Relaxed structures from a DFT study of Nb on Ir's site at the 1/2⟨110⟩ 60° dislocation in Ir (Fm-3m)

They can include metastable forms and reference structures, such as a clean host or a free molecule. Learned potentials proposed many of the starting structures, and made any amorphous part.

The defect in the dipole's cell (Ir629Nb), relaxed in PBEsol with the first 417 atoms held:
630
Lattice="41.2196 0 -0.6772 1.2199 26.5685 0.7014 0 0 8.1259" pbc="T T T"
Ir 34.02 0.874 -0.262
Ir 29.19 1.041 -0.292
Ir 24.336 1.26 -0.314
Ir 38.848 0.854 -0.192
Ir 35.643 3.057 -0.193
Ir 30.854 3.17 -0.224
Ir 26.027 3.374 -0.24
Ir 32.51 5.323 -0.163
Ir 27.737 5.492 -0.171
Ir 22.82 5.698 -0.175
Ir 40.429 3.069 -0.131
Ir 37.247 5.254 -0.142
Ir 24.94 7.872 -0.109
Ir 20.484 8.04 -0.073
Ir 26.536 10.019 -0.053
Ir 16.011 7.983 0.024
Ir 21.998 10.23 -0.01
Ir 23.564 12.403 0.025
Ir 17.475 10.246 0.074
Ir 19.005 12.484 0.07
Ir 15.953 14.682 0.139
Ir 20.551 14.695 0.09
Ir 22.118 16.889 0.12
Ir 12.946 10.178 0.213
Ir 14.444 12.432 0.158
Ir 11.351 14.57 0.23
Ir 23.715 19.074 0.159
Ir 25.382 21.24 0.206
Ir 11.497 7.925 0.259
Ir 9.859 12.287 0.304
Ir 27.056 23.379 0.269
Ir 28.732 25.497 0.338
Ir 23.893 25.694 0.313
Ir 8.376 9.992 0.387
Ir 5.27 12.09 0.448
Ir 6.76 14.384 0.36
Ir 2.274 7.549 0.544
Ir 6.922 7.704 0.468
Ir 3.773 9.811 0.503
Ir 2.463 0.949 0.604
Ir 3.997 3.19 0.607
Ir 0.762 5.301 0.563
Ir 5.506 5.436 0.586
Ir 7.292 1.122 0.678
Ir 8.803 3.365 0.669
Ir 10.305 5.602 0.677
Ir 12.145 1.304 0.775
Ir 17.028 1.386 0.948
Ir 13.699 3.519 0.879
Ir 21.9 1.357 1.022
Ir 18.641 3.585 1.041
Ir 36.431 0.846 1.119
Ir 31.609 0.943 1.074
Ir 26.766 1.15 1.052
Ir 33.252 3.097 1.143
Ir 28.447 3.265 1.122
Ir 23.597 3.489 1.104
Ir 15.245 5.711 1.092
Ir 38.034 3.048 1.187
Ir 34.88 5.274 1.2
Ir 39.614 5.263 1.228
Ir 30.131 5.398 1.186
Ir 25.317 5.599 1.183
Ir 20.22 5.746 1.175
Ir 27.206 7.746 1.238
Ir 18.258 8.008 1.315
Ir 22.705 7.995 1.259
Ir 24.265 10.141 1.319
Ir 2.131 25.277 1.271
Ir 19.733 10.259 1.379
Ir 21.284 12.469 1.398
Ir 22.851 14.649 1.43
Ir 5.482 23.209 1.39
Ir 6.988 25.452 1.382
Ir 13.752 7.978 1.495
Ir 15.216 10.219 1.49
Ir 16.726 12.467 1.462
Ir 13.652 14.636 1.533
Ir 18.251 14.704 1.465
Ir 24.428 16.827 1.468
Ir 15.171 16.891 1.512
Ir 19.802 16.921 1.481
Ir 12.038 19.034 1.535
Ir 16.707 19.131 1.51
Ir 21.382 19.122 1.511
Ir 8.789 21.141 1.481
Ir 13.537 21.285 1.504
Ir 18.272 21.353 1.531
Ir 10.291 23.387 1.456
Ir 15.081 23.522 1.514
Ir 11.82 25.629 1.454
Ir 12.154 12.372 1.579
Ir 9.054 14.484 1.645
Ir 10.546 16.768 1.584
Ir 7.398 18.868 1.626
Ir 23.007 21.306 1.554
Ir 24.653 23.467 1.613
Ir 19.867 23.557 1.579
Ir 16.652 25.742 1.564
Ir 21.483 25.749 1.647
Ir 9.222 7.81 1.74
Ir 10.664 10.097 1.656
Ir 7.565 12.187 1.735
Ir 5.95 16.577 1.71
Ir 26.309 25.604 1.682
Ir 6.079 9.893 1.807
Ir 0.049 0.886 1.904
Ir 1.602 3.119 1.934
Ir 3.131 5.362 1.928
Ir 4.603 7.618 1.871
Ir 4.875 1.031 1.997
Ir 6.399 3.274 1.99
Ir 7.892 5.521 1.958
Ir 9.719 1.218 2.072
Ir 11.224 3.461 2.081
Ir 14.583 1.353 2.225
Ir 19.468 1.397 2.347
Ir 16.165 3.555 2.34
Ir 12.782 5.647 2.277
Ir 34.02 0.874 2.447
Ir 29.19 1.041 2.416
Ir 24.336 1.26 2.395
Ir 21.138 3.581 2.435
Ir 38.848 0.854 2.517
Ir 35.643 3.057 2.515
Ir 30.854 3.17 2.485
Ir 26.027 3.374 2.469
Ir 32.51 5.323 2.546
Ir 27.737 5.492 2.538
Ir 17.706 5.741 2.507
Ir 22.82 5.698 2.534
Ir 40.429 3.069 2.577
Ir 37.247 5.254 2.567
Ir 24.94 7.872 2.6
Ir 20.484 8.04 2.636
Ir 16.011 7.983 2.732
Ir 26.536 10.019 2.656
Ir 21.998 10.23 2.698
Ir 23.564 12.403 2.733
Ir 4.559 25.355 2.693
Ir 17.475 10.246 2.783
Ir 19.005 12.484 2.778
Ir 15.953 14.682 2.848
Ir 20.551 14.695 2.799
Ir 17.486 16.921 2.847
Ir 22.118 16.889 2.828
Ir 6.395 21.055 2.807
Ir 11.166 21.22 2.848
Ir 7.888 23.301 2.78
Ir 12.688 23.464 2.837
Ir 9.407 25.544 2.772
Ir 12.946 10.178 2.922
Ir 14.444 12.432 2.867
Ir 11.351 14.57 2.938
Ir 12.857 16.839 2.896
Ir 9.711 18.96 2.923
Ir 14.371 19.093 2.871
Ir 19.045 19.142 2.863
Ir 23.715 19.074 2.867
Ir 25.382 21.24 2.915
Ir 15.905 21.333 2.87
Ir 20.639 21.343 2.898
Ir 17.475 23.554 2.904
Ir 14.233 25.7 2.857
Ir 11.497 7.925 2.968
Ir 9.859 12.287 3.013
Ir 8.244 16.68 2.993
Ir 27.056 23.379 2.977
Ir 22.258 23.529 2.953
Ir 28.732 25.497 3.046
Ir 23.893 25.694 3.022
Ir 19.07 25.762 2.969
Ir 8.376 9.992 3.096
Ir 6.76 14.384 3.069
Ir 6.922 7.704 3.177
Ir 3.773 9.811 3.212
Ir 5.27 12.09 3.156
Ir 2.463 0.949 3.312
Ir 3.997 3.19 3.316
Ir 0.762 5.301 3.272
Ir 5.506 5.436 3.295
Ir 2.274 7.549 3.253
Ir 7.292 1.122 3.386
Ir 8.803 3.365 3.377
Ir 10.305 5.602 3.386
Ir 12.145 1.304 3.484
Ir 13.699 3.519 3.587
Ir 17.028 1.386 3.657
Ir 21.9 1.357 3.731
Ir 18.641 3.585 3.749
Ir 36.431 0.846 3.828
Ir 31.609 0.943 3.783
Ir 26.766 1.15 3.761
Ir 28.447 3.265 3.831
Ir 23.597 3.489 3.813
Ir 15.245 5.711 3.801
Ir 38.034 3.048 3.895
Ir 33.252 3.097 3.852
Ir 34.88 5.274 3.908
Ir 39.614 5.263 3.937
Ir 30.131 5.398 3.894
Ir 25.317 5.599 3.892
Ir 20.22 5.746 3.883
Ir 27.206 7.746 3.947
Ir 18.258 8.008 4.023
Ir 22.705 7.995 3.968
Ir 24.265 10.141 4.028
Ir 2.131 25.277 3.98
Ir 19.733 10.259 4.088
Ir 21.284 12.469 4.106
Ir 22.851 14.649 4.139
Ir 5.482 23.209 4.098
Ir 6.988 25.452 4.091
Ir 13.752 7.978 4.203
Ir 15.216 10.219 4.199
Ir 16.726 12.467 4.17
Ir 13.652 14.636 4.241
Ir 18.251 14.704 4.174
Ir 24.428 16.827 4.177
Ir 15.171 16.891 4.221
Ir 19.802 16.921 4.19
Ir 12.038 19.034 4.244
Ir 16.707 19.132 4.218
Ir 21.382 19.122 4.219
Ir 8.789 21.141 4.19
Ir 13.537 21.285 4.213
Ir 18.272 21.353 4.239
Ir 10.291 23.387 4.164
Ir 15.081 23.522 4.222
Ir 11.82 25.629 4.163
Ir 12.154 12.372 4.288
Ir 10.546 16.768 4.292
Ir 7.398 18.868 4.335
Ir 23.007 21.306 4.263
Ir 24.653 23.467 4.322
Ir 19.867 23.557 4.287
Ir 16.652 25.742 4.273
Ir 9.222 7.81 4.449
Ir 10.664 10.097 4.365
Ir 7.565 12.187 4.444
Ir 9.054 14.484 4.353
Ir 5.95 16.577 4.419
Ir 26.309 25.604 4.39
Ir 21.483 25.749 4.355
Ir 6.079 9.893 4.516
Ir 0.049 0.886 4.613
Ir 1.602 3.119 4.642
Ir 3.131 5.362 4.637
Ir 4.603 7.618 4.579
Ir 4.875 1.031 4.705
Ir 6.399 3.274 4.699
Ir 7.892 5.521 4.667
Ir 9.719 1.218 4.78
Ir 11.224 3.461 4.79
Ir 14.583 1.353 4.933
Ir 16.165 3.555 5.048
Ir 12.782 5.647 4.985
Ir 29.19 1.041 5.125
Ir 24.336 1.26 5.103
Ir 19.468 1.397 5.056
Ir 21.138 3.581 5.144
Ir 34.02 0.874 5.156
Ir 38.848 0.854 5.226
Ir 35.643 3.057 5.224
Ir 30.854 3.17 5.194
Ir 26.027 3.374 5.178
Ir 27.737 5.492 5.246
Ir 17.706 5.741 5.216
Ir 22.82 5.698 5.243
Ir 40.429 3.069 5.286
Ir 32.51 5.323 5.254
Ir 37.247 5.254 5.275
Ir 24.94 7.872 5.308
Ir 20.484 8.04 5.344
Ir 16.011 7.983 5.441
Ir 26.536 10.019 5.365
Ir 21.998 10.23 5.407
Ir 23.564 12.403 5.442
Ir 4.559 25.355 5.402
Ir 17.475 10.246 5.492
Ir 19.005 12.484 5.487
Ir 20.551 14.695 5.508
Ir 22.118 16.889 5.537
Ir 6.395 21.055 5.516
Ir 7.888 23.301 5.489
Ir 12.688 23.464 5.546
Ir 9.407 25.544 5.481
Ir 12.946 10.178 5.63
Ir 14.444 12.432 5.576
Ir 11.351 14.57 5.647
Ir 15.953 14.682 5.556
Ir 12.857 16.839 5.605
Ir 17.486 16.921 5.556
Ir 9.711 18.96 5.631
Ir 14.371 19.093 5.58
Ir 19.045 19.142 5.572
Ir 23.715 19.074 5.576
Ir 11.166 21.22 5.557
Ir 25.382 21.24 5.623
Ir 15.905 21.333 5.579
Ir 20.639 21.343 5.607
Ir 17.475 23.554 5.613
Ir 14.233 25.7 5.565
Ir 11.497 7.925 5.676
Ir 9.859 12.287 5.722
Ir 8.244 16.68 5.702
Ir 27.056 23.379 5.686
Ir 22.258 23.529 5.662
Ir 23.893 25.694 5.73
Ir 19.07 25.762 5.678
Ir 8.376 9.992 5.804
Ir 6.76 14.384 5.778
Ir 28.732 25.497 5.755
Ir 6.922 7.704 5.885
Ir 3.773 9.811 5.921
Ir 5.27 12.09 5.865
Ir 2.463 0.949 6.021
Ir 3.997 3.19 6.024
Ir 0.762 5.301 5.981
Ir 5.506 5.436 6.003
Ir 2.274 7.549 5.961
Ir 7.292 1.122 6.095
Ir 8.803 3.365 6.086
Ir 10.305 5.602 6.094
Ir 12.145 1.304 6.192
Ir 13.699 3.519 6.296
Ir 17.028 1.386 6.366
Ir 21.9 1.357 6.439
Ir 36.431 0.846 6.537
Ir 31.609 0.943 6.492
Ir 26.766 1.15 6.47
Ir 28.447 3.265 6.539
Ir 23.597 3.489 6.521
Ir 18.641 3.585 6.458
Ir 15.245 5.711 6.509
Ir 38.034 3.048 6.604
Ir 33.252 3.097 6.561
Ir 34.88 5.274 6.617
Ir 39.614 5.263 6.645
Ir 30.131 5.398 6.603
Ir 25.317 5.599 6.6
Ir 20.22 5.746 6.592
Ir 27.206 7.746 6.655
Ir 18.258 8.008 6.732
Ir 22.705 7.995 6.677
Ir 24.265 10.141 6.737
Ir 2.131 25.277 6.689
Ir 19.733 10.259 6.796
Ir 21.284 12.469 6.815
Ir 22.851 14.649 6.848
Ir 5.482 23.209 6.807
Ir 6.988 25.452 6.799
Ir 13.752 7.978 6.912
Ir 15.216 10.219 6.908
Ir 16.726 12.467 6.879
Ir 18.251 14.704 6.882
Ir 24.428 16.827 6.886
Ir 15.171 16.891 6.929
Ir 19.802 16.921 6.899
Ir 16.707 19.132 6.927
Ir 21.382 19.122 6.928
Ir 8.789 21.141 6.899
Ir 13.537 21.285 6.922
Ir 18.272 21.353 6.948
Ir 10.291 23.387 6.873
Ir 15.081 23.522 6.931
Ir 11.82 25.629 6.871
Ir 12.154 12.372 6.997
Ir 13.652 14.636 6.95
Ir 10.546 16.768 7.001
Ir 7.398 18.868 7.043
Ir 12.038 19.034 6.952
Ir 23.007 21.306 6.971
Ir 24.653 23.467 7.03
Ir 19.867 23.557 6.996
Ir 16.652 25.742 6.982
Ir 10.664 10.097 7.074
Ir 9.054 14.484 7.062
Ir 5.95 16.577 7.128
Ir 26.309 25.604 7.099
Ir 21.483 25.749 7.064
Ir 9.222 7.81 7.158
Ir 6.079 9.893 7.224
Ir 7.565 12.187 7.153
Ir 0.049 0.886 7.322
Ir 3.131 5.362 7.346
Ir 4.603 7.618 7.288
Ir 4.875 1.031 7.414
Ir 1.602 3.119 7.351
Ir 6.399 3.274 7.407
Ir 7.892 5.521 7.376
Ir 9.719 1.218 7.489
Ir 11.224 3.461 7.498
Ir 14.583 1.353 7.642
Ir 12.782 5.647 7.694
Ir 19.468 1.397 7.765
Ir 16.165 3.555 7.757
Ir 21.138 3.581 7.852
Ir 17.706 5.741 7.925
Ir 4.559 25.355 8.11
Ir 6.395 21.055 8.225
Ir 7.888 23.301 8.198
Ir 9.407 25.544 8.19
Ir 12.857 16.839 8.313
Ir 17.486 16.921 8.265
Ir 9.711 18.96 8.34
Ir 14.371 19.093 8.289
Ir 19.045 19.142 8.28
Ir 11.166 21.22 8.266
Ir 15.905 21.333 8.287
Ir 20.639 21.343 8.316
Ir 12.688 23.464 8.254
Ir 17.475 23.554 8.321
Ir 14.233 25.7 8.274
Ir 8.244 16.68 8.411
Ir 22.258 23.529 8.371
Ir 19.07 25.762 8.387
Ir 34.148 7.5 -0.119
Ir 38.822 7.467 -0.116
Ir 29.503 7.642 -0.119
Ir 35.734 9.699 -0.086
Ir 40.366 9.703 -0.111
Ir 31.114 9.809 -0.073
Ir 37.291 11.907 -0.065
Ir 38.821 14.139 -0.054
Ir 40.344 16.381 -0.076
Ir 41.805 18.629 -0.054
Ir 32.682 11.963 -0.034
Ir 28.116 12.18 -0.007
Ir 34.261 14.156 0.002
Ir 29.706 14.347 0.036
Nb 35.821 16.388 0.031
Ir 25.144 14.57 0.064
Ir 31.277 16.504 0.082
Ir 26.723 16.739 0.107
Ir 32.845 18.644 0.141
Ir 37.328 18.6 0.097
Ir 28.334 18.902 0.157
Ir 35.237 20.879 0.22
Ir 30.182 21.046 0.21
Ir 40.24 20.883 0.267
Ir 36.838 23.023 0.341
Ir 31.902 23.154 0.286
Ir 3.665 16.477 0.446
Ir 38.467 25.217 0.427
Ir 33.596 25.281 0.364
Ir 2.171 14.211 0.516
Ir 41.781 23.073 0.462
Ir 0.67 11.954 0.553
Ir 36.483 7.469 1.237
Ir 41.159 7.497 1.234
Ir 31.818 7.556 1.234
Ir 33.421 9.734 1.277
Ir 38.051 9.681 1.256
Ir 28.817 9.902 1.289
Ir 34.992 11.929 1.308
Ir 39.587 11.918 1.265
Ir 30.397 12.07 1.334
Ir 36.542 14.133 1.329
Ir 41.1 14.164 1.257
Ir 38.088 16.359 1.338
Ir 3.973 20.986 1.343
Ir 25.84 12.298 1.363
Ir 31.98 14.235 1.375
Ir 27.427 14.463 1.405
Ir 33.547 16.402 1.409
Ir 29.004 16.628 1.449
Ir 39.554 18.618 1.404
Ir 35.059 18.585 1.474
Ir 30.607 18.779 1.507
Ir 26.033 19 1.513
Ir 32.656 20.933 1.566
Ir 37.777 20.864 1.586
Ir 27.772 21.152 1.564
Ir 29.474 23.273 1.63
Ir 39.321 23.043 1.738
Ir 34.346 23.052 1.657
Ir 36.028 25.222 1.744
Ir 31.162 25.384 1.703
Ir 4.466 14.287 1.794
Ir 40.911 25.243 1.844
Ir 1.461 9.747 1.895
Ir 2.971 12.011 1.86
Ir 1.389 16.412 1.884
Ir 2.84 18.655 1.852
Ir 1.481 20.938 2.419
Ir 34.148 7.498 2.59
Ir 38.821 7.47 2.595
Ir 29.502 7.64 2.589
Ir 35.733 9.691 2.623
Ir 40.367 9.703 2.596
Ir 31.114 9.809 2.636
Ir 40.358 16.38 2.643
Ir 37.296 11.885 2.652
Ir 32.693 11.983 2.674
Ir 28.115 12.179 2.702
Ir 38.819 14.136 2.661
Ir 34.265 14.163 2.711
Ir 29.704 14.344 2.743
Ir 35.82 16.357 2.717
Ir 41.809 18.633 2.657
Ir 3.047 23.115 2.666
Ir 25.144 14.57 2.772
Ir 31.261 16.509 2.803
Ir 26.724 16.739 2.818
Ir 37.294 18.589 2.797
Ir 32.844 18.642 2.855
Ir 28.331 18.902 2.865
Ir 35.261 20.899 2.939
Ir 30.182 21.047 2.919
Ir 40.239 20.881 2.979
Ir 31.901 23.154 2.995
Ir 5.107 18.754 3.079
Ir 36.851 23.037 3.051
Ir 38.469 25.22 3.135
Ir 33.596 25.281 3.073
Ir 2.172 14.21 3.224
Ir 3.663 16.477 3.156
Ir 41.78 23.073 3.171
Ir 0.671 11.952 3.26
Ir 36.484 7.467 3.946
Ir 41.16 7.497 3.943
Ir 31.819 7.557 3.943
Ir 33.421 9.736 3.984
Ir 38.051 9.683 3.967
Ir 28.818 9.903 3.998
Ir 34.993 11.929 4.017
Ir 39.594 11.915 3.973
Ir 30.399 12.071 4.042
Ir 36.542 14.134 4.047
Ir 41.104 14.155 3.963
Ir 25.839 12.299 4.071
Ir 31.984 14.24 4.083
Ir 27.426 14.463 4.114
Ir 33.554 16.403 4.119
Ir 38.076 16.361 4.051
Ir 39.542 18.615 4.108
Ir 3.973 20.985 4.052
Ir 29.007 16.628 4.161
Ir 35.07 18.582 4.181
Ir 30.603 18.784 4.215
Ir 26.032 19.002 4.222
Ir 32.669 20.94 4.275
Ir 37.772 20.865 4.291
Ir 27.771 21.153 4.273
Ir 29.473 23.272 4.339
Ir 39.32 23.046 4.447
Ir 34.354 23.054 4.366
Ir 31.16 25.385 4.412
Ir 4.466 14.286 4.503
Ir 36.028 25.224 4.453
Ir 1.462 9.747 4.604
Ir 2.972 12.011 4.569
Ir 1.387 16.41 4.595
Ir 2.843 18.653 4.56
Ir 40.91 25.243 4.553
Ir 1.479 20.937 5.126
Ir 34.148 7.498 5.298
Ir 38.821 7.47 5.3
Ir 29.502 7.64 5.297
Ir 35.733 9.691 5.332
Ir 40.367 9.702 5.307
Ir 31.114 9.808 5.344
Ir 37.297 11.884 5.341
Ir 40.359 16.378 5.327
Ir 32.693 11.984 5.386
Ir 28.115 12.179 5.41
Ir 38.821 14.137 5.361
Ir 34.264 14.165 5.422
Ir 41.805 18.634 5.364
Ir 3.047 23.115 5.374
Ir 29.703 14.343 5.453
Ir 25.143 14.57 5.482
Ir 35.815 16.364 5.466
Ir 31.263 16.507 5.489
Ir 26.724 16.739 5.523
Ir 32.846 18.638 5.547
Ir 37.292 18.596 5.518
Ir 28.331 18.902 5.575
Ir 35.26 20.899 5.629
Ir 30.184 21.047 5.627
Ir 40.239 20.885 5.686
Ir 31.902 23.154 5.702
Ir 5.107 18.754 5.789
Ir 36.846 23.04 5.758
Ir 38.467 25.219 5.845
Ir 33.596 25.281 5.781
Ir 2.172 14.21 5.934
Ir 3.664 16.476 5.861
Ir 41.781 23.074 5.88
Ir 0.671 11.952 5.971
Ir 36.483 7.469 6.656
Ir 41.158 7.497 6.652
Ir 31.818 7.556 6.651
Ir 33.421 9.735 6.691
Ir 38.051 9.68 6.678
Ir 28.817 9.902 6.706
Ir 34.993 11.93 6.726
Ir 39.587 11.918 6.683
Ir 30.397 12.07 6.75
Ir 41.1 14.164 6.672
Ir 25.84 12.298 6.78
Ir 36.543 14.131 6.752
Ir 31.98 14.235 6.794
Ir 27.427 14.463 6.823
Ir 33.544 16.402 6.835
Ir 38.081 16.366 6.758
Ir 39.551 18.621 6.812
Ir 3.973 20.985 6.76
Ir 29.005 16.629 6.871
Ir 35.057 18.594 6.902
Ir 30.608 18.779 6.921
Ir 26.033 19 6.931
Ir 32.657 20.934 6.981
Ir 37.771 20.871 6.993
Ir 27.773 21.152 6.981
Ir 29.474 23.273 7.048
Ir 34.348 23.053 7.076
Ir 31.162 25.384 7.12
Ir 4.465 14.287 7.212
Ir 39.321 23.045 7.157
Ir 36.028 25.222 7.163
Ir 1.461 9.747 7.312
Ir 2.972 12.011 7.278
Ir 1.389 16.412 7.305
Ir 2.84 18.654 7.268
Ir 40.911 25.242 7.262
Ir 1.48 20.936 7.836
Ir 3.047 23.115 8.083
Ir 5.106 18.754 8.497
